Relaxed structures: amorphous Al0.5Ba0.5O1.07N0.12 on GaN

The learned potential PET-MAD made the insulator by melting and quenching. DFT then relaxed each cell, the stacks only partly.

A periodic stack with two interfaces, and hydrogen caps where the channel is cut (Al25Ba25Ga120H18N127O61), relaxed in r2SCAN:
376
Lattice="9.5674 5.5237 0 -9.5674 5.5237 0 0 0 49.8928" pbc="T T T"
Ga 4.769 2.758 0.034
Ga 3.167 5.488 0.045
Ga 1.573 2.723 0.074
Ga 1.64 8.303 0.208
Ga -1.608 8.303 0.333
N -1.575 4.63 0.535
N -7.961 4.635 0.568
N -4.75 4.633 0.608
N 0.015 7.355 0.557
N 6.31 7.396 0.606
N -0.048 1.843 0.662
N 1.564 4.596 0.666
N 4.768 4.594 0.67
N 7.949 4.62 0.679
N 3.177 7.332 0.671
N -6.366 7.357 0.717
N -3.197 7.386 0.688
Ga -4.775 4.605 2.549
Ga -1.591 4.603 2.518
Ga -3.199 1.855 2.55
Ga -0.011 1.851 2.585
Ga -7.968 4.629 2.583
Ga 1.587 4.601 2.584
Ga 4.784 4.601 2.598
Ga 7.967 4.628 2.627
Ga 0.01 7.341 2.616
Ga -6.378 7.363 2.615
Ga -3.213 7.354 2.633
Ga 3.208 7.353 2.619
N 0 0 3.237
N -4.784 2.762 3.237
N -1.595 2.762 3.237
N 1.595 2.762 3.237
N 4.784 2.762 3.237
N -6.378 5.524 3.237
N -3.189 5.524 3.237
N 0 5.524 3.237
N 3.189 5.524 3.237
N 6.378 5.524 3.237
N -1.595 8.286 3.237
N 1.595 8.286 3.237
Ga 0 0 5.194
Ga -4.784 2.762 5.194
Ga -1.595 2.762 5.194
Ga 1.595 2.762 5.194
Ga 4.784 2.762 5.194
Ga -6.378 5.524 5.194
Ga -3.189 5.524 5.194
Ga 0 5.524 5.194
Ga 3.189 5.524 5.194
Ga 6.378 5.524 5.194
Ga -1.595 8.286 5.194
Ga 1.595 8.286 5.194
N -3.189 1.841 5.835
N 0 1.841 5.835
N 3.189 1.841 5.835
N -7.973 4.603 5.835
N -4.784 4.603 5.835
N -1.595 4.603 5.835
N 1.595 4.603 5.835
N 4.784 4.603 5.835
N 7.973 4.603 5.835
N -3.189 7.365 5.835
N 0 7.365 5.835
N 3.189 7.365 5.835
Ga -3.189 1.841 7.792
Ga 0 1.841 7.792
Ga 3.189 1.841 7.792
Ga -7.973 4.603 7.792
Ga -4.784 4.603 7.792
Ga -1.595 4.603 7.792
Ga 1.595 4.603 7.792
Ga 4.784 4.603 7.792
Ga 7.973 4.603 7.792
Ga -3.189 7.365 7.792
Ga 0 7.365 7.792
Ga 3.189 7.365 7.792
N 0 0 8.432
N -4.784 2.762 8.432
N -1.595 2.762 8.432
N 1.595 2.762 8.432
N 4.784 2.762 8.432
N -6.378 5.524 8.432
N -3.189 5.524 8.432
N 0 5.524 8.432
N 3.189 5.524 8.432
N 6.378 5.524 8.432
N -1.595 8.286 8.432
N 1.595 8.286 8.432
Ga 0 0 10.389
Ga -4.784 2.762 10.389
Ga -1.595 2.762 10.389
Ga 1.595 2.762 10.389
Ga 4.784 2.762 10.389
Ga -6.378 5.524 10.389
Ga -3.189 5.524 10.389
Ga 0 5.524 10.389
Ga 3.189 5.524 10.389
Ga 6.378 5.524 10.389
Ga -1.595 8.286 10.389
Ga 1.595 8.286 10.389
N -3.189 1.841 11.029
N 0 1.841 11.029
N 3.189 1.841 11.029
N -7.973 4.603 11.029
N -4.784 4.603 11.029
N -1.595 4.603 11.029
N 1.595 4.603 11.029
N 4.784 4.603 11.029
N 7.973 4.603 11.029
N -3.189 7.365 11.029
N 0 7.365 11.029
N 3.189 7.365 11.029
H -3.189 1.841 12.049
H 0 1.841 12.049
H 3.189 1.841 12.049
H -7.973 4.603 12.049
H -1.595 4.603 12.049
H 4.784 4.603 12.049
H -3.189 7.365 12.049
H 0 7.365 12.049
H 3.189 7.365 12.049
H -3.189 1.841 16.009
H 0 1.841 16.009
H 3.189 1.841 16.009
H -7.973 4.603 16.009
H -1.595 4.603 16.009
H 4.784 4.603 16.009
H -3.189 7.365 16.009
H 0 7.365 16.009
H 3.189 7.365 16.009
N -3.189 1.841 17.029
N 0 1.841 17.029
N 3.189 1.841 17.029
N -7.973 4.603 17.029
N -4.784 4.603 17.029
N -1.595 4.603 17.029
N 1.595 4.603 17.029
N 4.784 4.603 17.029
N 7.973 4.603 17.029
N -3.189 7.365 17.029
N 0 7.365 17.029
N 3.189 7.365 17.029
Ga 0 0 17.669
Ga -4.784 2.762 17.669
Ga -1.595 2.762 17.669
Ga 1.595 2.762 17.669
Ga 4.784 2.762 17.669
Ga -6.378 5.524 17.669
Ga -3.189 5.524 17.669
Ga 0 5.524 17.669
Ga 3.189 5.524 17.669
Ga 6.378 5.524 17.669
Ga -1.595 8.286 17.669
Ga 1.595 8.286 17.669
N 0 0 19.626
N -4.784 2.762 19.626
N -1.595 2.762 19.626
N 1.595 2.762 19.626
N 4.784 2.762 19.626
N -6.378 5.524 19.626
N -3.189 5.524 19.626
N 0 5.524 19.626
N 3.189 5.524 19.626
N 6.378 5.524 19.626
N -1.595 8.286 19.626
N 1.595 8.286 19.626
Ga -3.189 1.841 20.266
Ga 0 1.841 20.266
Ga 3.189 1.841 20.266
Ga -7.973 4.603 20.266
Ga -4.784 4.603 20.266
Ga -1.595 4.603 20.266
Ga 1.595 4.603 20.266
Ga 4.784 4.603 20.266
Ga 7.973 4.603 20.266
Ga -3.189 7.365 20.266
Ga 0 7.365 20.266
Ga 3.189 7.365 20.266
N -3.189 1.841 22.223
N 0 1.841 22.223
N 3.189 1.841 22.223
N -7.973 4.603 22.223
N -4.784 4.603 22.223
N -1.595 4.603 22.223
N 1.595 4.603 22.223
N 4.784 4.603 22.223
N 7.973 4.603 22.223
N -3.189 7.365 22.223
N 0 7.365 22.223
N 3.189 7.365 22.223
Ga 0 0 22.863
Ga -4.784 2.762 22.863
Ga -1.595 2.762 22.863
Ga 1.595 2.762 22.863
Ga 4.784 2.762 22.863
Ga -6.378 5.524 22.863
Ga -3.189 5.524 22.863
Ga 0 5.524 22.863
Ga 3.189 5.524 22.863
Ga 6.378 5.524 22.863
Ga -1.595 8.286 22.863
Ga 1.595 8.286 22.863
N 0 0 24.82
N -4.784 2.762 24.82
N -1.595 2.762 24.82
N 1.595 2.762 24.82
N 4.784 2.762 24.82
N -6.378 5.524 24.82
N -3.189 5.524 24.82
N 0 5.524 24.82
N 3.189 5.524 24.82
N 6.378 5.524 24.82
N -1.595 8.286 24.82
N 1.595 8.286 24.82
Ga -3.182 1.839 25.448
Ga -4.8 4.592 25.415
Ga 7.967 4.603 25.445
Ga -3.19 7.393 25.432
Ga 1.598 10.119 25.423
Ga 0.014 1.847 25.467
Ga 3.175 1.851 25.46
Ga -1.563 4.591 25.462
Ga 4.772 4.606 25.51
Ga -0.001 7.364 25.47
Ga 3.196 7.352 25.504
Ga 1.604 4.6 25.575
N 1.629 10.101 27.343
N -3.153 1.844 27.36
N 0.018 1.831 27.4
N 3.15 1.843 27.374
N -4.779 4.607 27.378
N -3.185 7.378 27.398
N 0.001 7.377 27.401
N -1.598 10.117 27.367
N -1.56 4.594 27.514
N 4.779 4.579 27.47
N 3.234 7.361 27.472
N 1.596 4.6 27.584
Ga -3.184 5.532 27.719
Ga 0.013 11.004 27.913
Ga -1.563 2.704 28.05
Ga -6.374 5.54 27.959
Ga 6.391 5.519 28.024
Ga 1.615 8.27 27.985
Ga -4.721 2.764 28.063
Ga -4.828 8.245 28.061
Ga -1.597 8.312 28.082
Ga 0.024 5.6 28.211
Ga 1.587 2.705 28.251
Ga 3.239 5.532 28.316
O -9.336 5.397 29.742
O -4.24 2.93 29.81
O -6.46 5.444 29.823
O 6.467 5.725 29.819
O -4.981 7.829 29.822
O -1.606 8.345 29.889
O 1.434 8.459 29.864
O -1.429 2.413 29.953
O -0.129 6.006 30.026
N 1.542 2.314 30.132
O 3.329 5.686 30.114
Al -3.061 1.783 30.514
Al -7.916 4.612 30.454
Al -0.028 1.417 30.615
Al -6.373 7.115 30.632
Al -0.136 7.724 30.619
Ba 5.831 3.905 31.465
Ba 1.479 4.568 31.559
Ba -2.577 4.719 31.723
Ba 3.597 7.707 31.815
O -0.483 0.683 32.111
O -7.529 4.765 32.104
O -3.431 2.023 32.173
O -5.944 7.38 32.349
N 0.053 8.268 32.355
O -2.907 6.97 32.826
Al -0.418 10.169 32.974
O -0.684 4.472 33.174
O -2.063 9.531 33.298
Al -1.485 7.825 33.469
Al -6.718 4.829 33.642
O -4.941 5.08 33.583
Al -4.483 6.824 33.572
O 1.724 6.118 33.841
Al 2.905 2.318 34.035
O 1.752 3.555 34.045
Al 0.987 7.721 33.951
Ba -1.709 1.888 34.208
O 2.438 8.76 34.303
Al 0.506 4.839 34.437
O -7.249 6.24 34.593
O -0.095 10.616 34.65
N -5.007 8.055 34.811
N -0.519 7.525 35.003
Ba 3.796 5.224 35.544
O 6.222 6.059 35.618
Al -8.557 5.837 35.754
O 0.101 4.615 36.107
Ba -2.332 9.322 36.097
Ba -4.785 4.169 36.424
O 0.288 1.721 36.466
N -2.41 3.066 36.856
Al -0.55 3.203 36.967
O -7.804 4.962 37.062
Al 6.273 6.989 37.128
Ba 1.207 8.076 37.165
O 4.401 7.236 37.383
Ba -6.05 7.412 37.486
O 4 4.389 38
Ba -1.637 5.928 37.998
O -4.123 5.94 38.17
O -0.979 8.441 38.289
O -0.155 3.488 38.65
Al 4.552 5.95 38.72
N 6.464 6.035 38.737
Ba 0.261 0.722 39.095
Ba -2.368 2.95 39.911
O -7 6.904 39.906
Ba 1.919 4.062 40
Ba -2.608 9.334 39.954
O 3.547 6.246 40.116
Ba -4.813 5.821 40.768
O -2.123 5.525 41.128
O -0.399 2.028 41.374
O -1.112 9.758 41.896
O -3.889 3.552 42.066
O 1.326 4.286 42.414
Ba -8.116 5.43 42.426
Ba 3.747 7.293 42.386
Al -2.581 4.631 42.612
Ba -0.589 7.325 42.702
Al 0.127 3.049 42.75
O -5.754 6.328 43.231
Ba 7.473 6.31 43.181
O -1.361 3.698 43.483
O 1.703 8.468 43.49
Ba 3.335 3.446 43.746
O -2.959 5.891 43.817
O 0.782 1.834 43.868
O 5.016 5.576 43.864
Al -4.596 5.993 44.492
Al 1.314 8.231 45.205
O -0.438 7.988 45.257
O -4.61 7.45 45.642
O 7.72 6.186 45.757
N -4.655 4.822 45.939
O 2.149 6.802 45.858
Ba -1.845 4.573 46.029
O 2.387 4.024 46.065
Ba 4.805 6.672 46.086
Ba -2.445 8.983 46.083
Ba 1.176 0.988 46.158
O 1.986 9.528 46.224
Al 1.761 5.506 46.895
Al -6.008 4.175 46.954
Al -4.608 6.407 47.117
Al 3.15 3.458 47.529
Al 7.794 6.406 47.456
O 0.296 5.525 47.876
O -1.764 2.566 47.994
O -6.094 5.684 48.014
O -3.101 6.083 48.037
O 4.646 2.682 48.079
O 3.143 5.205 48.116
O 6.378 5.526 48.072
O 9.203 5.547 48.088
O 4.017 8.417 48.109
O 1.797 2.594 48.198
Ga 0.044 5.467 49.682
Ga -4.848 2.805 49.785
Ga -1.633 2.763 49.805
Ga -6.327 5.585 49.839
Ga -3.163 5.574 49.783
Ga -0.036 0.029 49.852
Ga 6.315 5.534 49.883

A periodic stack with two interfaces, and hydrogen caps where the channel is cut (Al25Ba25Ga120H18N127O61), relaxed in r2SCAN:
376
Lattice="9.5674 5.5237 0 -9.5674 5.5237 0 0 0 50.1455" pbc="T T T"
Ga 1.603 8.297 0.024
Ga -1.526 8.252 0.059
Ga -0.02 11.033 0.107
Ga -1.571 2.737 0.389
N -4.801 4.647 0.585
N -1.596 4.606 0.616
N 1.647 4.62 0.615
N 4.807 4.615 0.625
N -6.349 7.378 0.613
N -1.615 10.099 0.642
N 0.048 1.863 0.709
N -7.978 4.606 0.681
N 0.03 7.329 0.689
N -3.143 7.363 0.661
N 3.209 7.391 0.65
N 6.381 7.358 0.669
Ga -7.964 4.599 2.602
Ga -4.793 4.614 2.557
Ga -1.596 4.631 2.614
Ga 1.609 4.606 2.569
Ga 4.783 4.602 2.565
Ga 7.961 4.596 2.595
Ga -6.369 7.364 2.562
Ga -3.187 7.369 2.59
Ga 0.006 7.364 2.608
Ga 3.187 7.364 2.583
Ga 6.356 7.35 2.629
Ga 0.028 1.838 2.654
N 0 0 3.237
N -4.784 2.762 3.237
N -1.595 2.762 3.237
N 1.595 2.762 3.237
N 4.784 2.762 3.237
N -6.378 5.524 3.237
N -3.189 5.524 3.237
N 0 5.524 3.237
N 3.189 5.524 3.237
N 6.378 5.524 3.237
N -1.595 8.286 3.237
N 1.595 8.286 3.237
Ga 0 0 5.194
Ga -4.784 2.762 5.194
Ga -1.595 2.762 5.194
Ga 1.595 2.762 5.194
Ga 4.784 2.762 5.194
Ga -6.378 5.524 5.194
Ga -3.189 5.524 5.194
Ga 0 5.524 5.194
Ga 3.189 5.524 5.194
Ga 6.378 5.524 5.194
Ga -1.595 8.286 5.194
Ga 1.595 8.286 5.194
N -3.189 1.841 5.835
N 0 1.841 5.835
N 3.189 1.841 5.835
N -7.973 4.603 5.835
N -4.784 4.603 5.835
N -1.595 4.603 5.835
N 1.595 4.603 5.835
N 4.784 4.603 5.835
N 7.973 4.603 5.835
N -3.189 7.365 5.835
N 0 7.365 5.835
N 3.189 7.365 5.835
Ga -3.189 1.841 7.792
Ga 0 1.841 7.792
Ga 3.189 1.841 7.792
Ga -7.973 4.603 7.792
Ga -4.784 4.603 7.792
Ga -1.595 4.603 7.792
Ga 1.595 4.603 7.792
Ga 4.784 4.603 7.792
Ga 7.973 4.603 7.792
Ga -3.189 7.365 7.792
Ga 0 7.365 7.792
Ga 3.189 7.365 7.792
N 0 0 8.432
N -4.784 2.762 8.432
N -1.595 2.762 8.432
N 1.595 2.762 8.432
N 4.784 2.762 8.432
N -6.378 5.524 8.432
N -3.189 5.524 8.432
N 0 5.524 8.432
N 3.189 5.524 8.432
N 6.378 5.524 8.432
N -1.595 8.286 8.432
N 1.595 8.286 8.432
Ga 0 0 10.389
Ga -4.784 2.762 10.389
Ga -1.595 2.762 10.389
Ga 1.595 2.762 10.389
Ga 4.784 2.762 10.389
Ga -6.378 5.524 10.389
Ga -3.189 5.524 10.389
Ga 0 5.524 10.389
Ga 3.189 5.524 10.389
Ga 6.378 5.524 10.389
Ga -1.595 8.286 10.389
Ga 1.595 8.286 10.389
N -3.189 1.841 11.029
N 0 1.841 11.029
N 3.189 1.841 11.029
N -7.973 4.603 11.029
N -4.784 4.603 11.029
N -1.595 4.603 11.029
N 1.595 4.603 11.029
N 4.784 4.603 11.029
N 7.973 4.603 11.029
N -3.189 7.365 11.029
N 0 7.365 11.029
N 3.189 7.365 11.029
H -3.189 1.841 12.049
H 0 1.841 12.049
H 3.189 1.841 12.049
H -7.973 4.603 12.049
H -1.595 4.603 12.049
H 4.784 4.603 12.049
H -3.189 7.365 12.049
H 0 7.365 12.049
H 3.189 7.365 12.049
H -3.189 1.841 16.009
H 0 1.841 16.009
H 3.189 1.841 16.009
H -7.973 4.603 16.009
H -1.595 4.603 16.009
H 4.784 4.603 16.009
H -3.189 7.365 16.009
H 0 7.365 16.009
H 3.189 7.365 16.009
N -3.189 1.841 17.029
N 0 1.841 17.029
N 3.189 1.841 17.029
N -7.973 4.603 17.029
N -4.784 4.603 17.029
N -1.595 4.603 17.029
N 1.595 4.603 17.029
N 4.784 4.603 17.029
N 7.973 4.603 17.029
N -3.189 7.365 17.029
N 0 7.365 17.029
N 3.189 7.365 17.029
Ga 0 0 17.669
Ga -4.784 2.762 17.669
Ga -1.595 2.762 17.669
Ga 1.595 2.762 17.669
Ga 4.784 2.762 17.669
Ga -6.378 5.524 17.669
Ga -3.189 5.524 17.669
Ga 0 5.524 17.669
Ga 3.189 5.524 17.669
Ga 6.378 5.524 17.669
Ga -1.595 8.286 17.669
Ga 1.595 8.286 17.669
N 0 0 19.626
N -4.784 2.762 19.626
N -1.595 2.762 19.626
N 1.595 2.762 19.626
N 4.784 2.762 19.626
N -6.378 5.524 19.626
N -3.189 5.524 19.626
N 0 5.524 19.626
N 3.189 5.524 19.626
N 6.378 5.524 19.626
N -1.595 8.286 19.626
N 1.595 8.286 19.626
Ga -3.189 1.841 20.266
Ga 0 1.841 20.266
Ga 3.189 1.841 20.266
Ga -7.973 4.603 20.266
Ga -4.784 4.603 20.266
Ga -1.595 4.603 20.266
Ga 1.595 4.603 20.266
Ga 4.784 4.603 20.266
Ga 7.973 4.603 20.266
Ga -3.189 7.365 20.266
Ga 0 7.365 20.266
Ga 3.189 7.365 20.266
N -3.189 1.841 22.223
N 0 1.841 22.223
N 3.189 1.841 22.223
N -7.973 4.603 22.223
N -4.784 4.603 22.223
N -1.595 4.603 22.223
N 1.595 4.603 22.223
N 4.784 4.603 22.223
N 7.973 4.603 22.223
N -3.189 7.365 22.223
N 0 7.365 22.223
N 3.189 7.365 22.223
Ga 0 0 22.863
Ga -4.784 2.762 22.863
Ga -1.595 2.762 22.863
Ga 1.595 2.762 22.863
Ga 4.784 2.762 22.863
Ga -6.378 5.524 22.863
Ga -3.189 5.524 22.863
Ga 0 5.524 22.863
Ga 3.189 5.524 22.863
Ga 6.378 5.524 22.863
Ga -1.595 8.286 22.863
Ga 1.595 8.286 22.863
N 0 0 24.82
N -4.784 2.762 24.82
N -1.595 2.762 24.82
N 1.595 2.762 24.82
N 4.784 2.762 24.82
N -6.378 5.524 24.82
N -3.189 5.524 24.82
N 0 5.524 24.82
N 3.189 5.524 24.82
N 6.378 5.524 24.82
N -1.595 8.286 24.82
N 1.595 8.286 24.82
Ga -1.631 4.577 25.421
Ga 1.636 4.575 25.437
Ga -3.221 7.351 25.442
Ga 0.014 7.387 25.37
Ga -3.189 1.845 25.501
Ga 0 1.835 25.508
Ga -7.975 4.625 25.525
Ga -4.8 4.597 25.48
Ga 4.785 4.608 25.481
Ga 7.977 4.649 25.471
Ga -6.382 7.358 25.507
Ga 3.191 7.361 25.462
N -0.014 1.821 27.409
N -4.796 4.581 27.403
N -1.627 4.597 27.377
N 1.598 4.581 27.404
N 4.768 4.617 27.386
N -3.224 7.344 27.423
N -0.029 7.376 27.372
N 3.151 7.358 27.373
N -3.192 1.858 27.454
N -7.982 4.624 27.473
N 7.964 4.627 27.451
N -6.383 7.357 27.455
Ga -0.014 5.499 27.564
Ga -1.644 8.307 27.691
Ga 4.742 8.25 28.025
Ga 1.585 8.311 28.047
Ga 1.57 2.711 28.139
Ga -1.579 2.75 28.137
Ga 4.749 2.793 28.09
Ga -3.212 5.495 28.085
Ga 3.183 5.532 28.122
Ga 6.345 5.545 28.128
Ga -6.366 5.524 28.154
Ga 0.004 0.02 28.311
O 1.476 8.028 29.835
O 1.419 2.735 29.939
O -1.329 2.934 29.91
O 4.863 3.021 29.884
O -3.251 5.337 29.881
O 6.149 5.495 29.924
O 4.437 8.313 29.903
O -6.025 5.418 29.965
N 3.177 5.603 29.991
N -0.059 0.111 30.151
Al -4.616 4.419 30.498
Al 4.676 4.683 30.525
Al 2.941 7.331 30.52
Al -0.041 1.897 30.584
Ba 0.461 5.072 30.769
Ba -7.751 4.643 31.748
Ba -1.878 9.93 31.744
Ba -4.871 7.087 31.94
O -4.569 4.432 32.221
O 5.018 4.542 32.232
O 2.747 7.608 32.233
O -0.111 2.341 32.292
Ba 5.139 7.306 32.776
O -0.253 5.739 32.892
O -7.126 6.818 33.267
Ba -1.756 4.097 33.614
Al 0.739 1.636 33.669
O -0.086 0.071 33.944
O -1.659 8.742 34.007
Ba 3.348 3.848 34.203
Ba 0.851 7.308 34.345
O 0.638 2.783 35.011
Al -1.103 10.084 34.983
O 4.604 6.8 35.133
O -3.485 4.964 35.367
Ba -5.958 5.511 35.445
O 7.179 5.476 35.81
O -5.096 7.93 35.863
N 2.105 5.229 35.978
Ba -2.733 7.469 36.082
O -0.075 9.311 36.195
Al 0.698 4.098 36.256
O -0.949 4.774 36.295
Al 5.918 6.582 36.343
Al 3.304 6.52 36.357
Al -2.625 4.252 36.709
O 2.42 7.975 36.805
O -2.799 2.496 36.958
Ba -0.155 1.095 37.237
Al 1.254 9.217 37.363
N -7.447 5.293 37.551
O 4.639 6.154 37.585
O 0.858 3.36 37.879
Ba 3.393 3.535 38.14
O -2.971 5.2 38.136
O 0.63 8.677 38.96
Al -6.601 5.456 39.124
Ba -0.339 5.33 39.162
O -5.31 6.761 39.271
Ba 3.013 7.454 39.405
Al -4.045 5.503 39.48
O 8.641 5.747 39.633
Ba -2.922 1.718 39.744
O -5.311 4.242 39.695
Al 0.145 9.945 40.172
O 2.071 5.205 40.292
O -7.822 5.35 40.448
O -2.861 5.925 40.722
O -1.313 3.566 40.938
O 4.922 5.671 41.018
Ba -3.158 8.549 41.169
Ba 0.837 2.164 41.348
Al 3.284 5.162 41.583
N -0.51 9.11 41.691
Al -2.419 4.571 41.856
O 3.469 3.439 42.02
Ba -6.517 4.283 42.359
N -3.955 3.922 42.689
O 2.858 6.393 42.824
Al -0.771 10.075 43.184
Al 3.698 2.417 43.392
O -1.863 5.478 43.374
Ba 5.432 6.773 43.442
Ba 0.324 6.966 43.367
O -0.549 0.794 43.464
O -4.135 7.159 43.471
N -7.071 6.653 43.685
Al -3.617 5.358 43.821
O -2.416 9.633 43.903
Al -8.602 6.057 44.404
O 0.631 9.767 44.386
Al -3.571 8.496 44.577
O 4.287 3.469 44.782
O -4.276 4.983 45.416
O 0.786 6.955 46.033
O 4.891 6.975 45.974
O -2.927 7.835 46.045
O 0.931 0.927 46.111
Ba -5.661 6.816 46.319
Ba 2.791 8.764 46.334
Ba 2.116 4.658 46.466
Ba 8.138 4.742 46.531
Ba -2.759 3.7 46.716
Al 4.927 6.567 47.65
Al 0.192 7.145 47.656
Al -2.969 7.411 47.722
Al 1.214 0.998 47.802
O -4.648 2.715 48.325
O 1.548 2.661 48.281
O 0.101 5.523 48.303
O -6.885 5.592 48.268
O -3.112 5.73 48.254
O 3.486 5.732 48.27
O 6.376 5.768 48.256
O -1.372 8.007 48.282
O -4.402 8.208 48.332
O 1.374 8.229 48.372
O -0.189 0.262 48.482
Ga -4.783 2.799 50.14
Ga 1.64 2.798 50.113
Ga -6.432 5.542 50.066
Ga 0.04 5.5 50.122
Ga 6.396 5.514 50.072
Ga -3.199 5.552 50.094
Ga 3.236 5.565 50.091
Ga -4.741 8.298 50.114
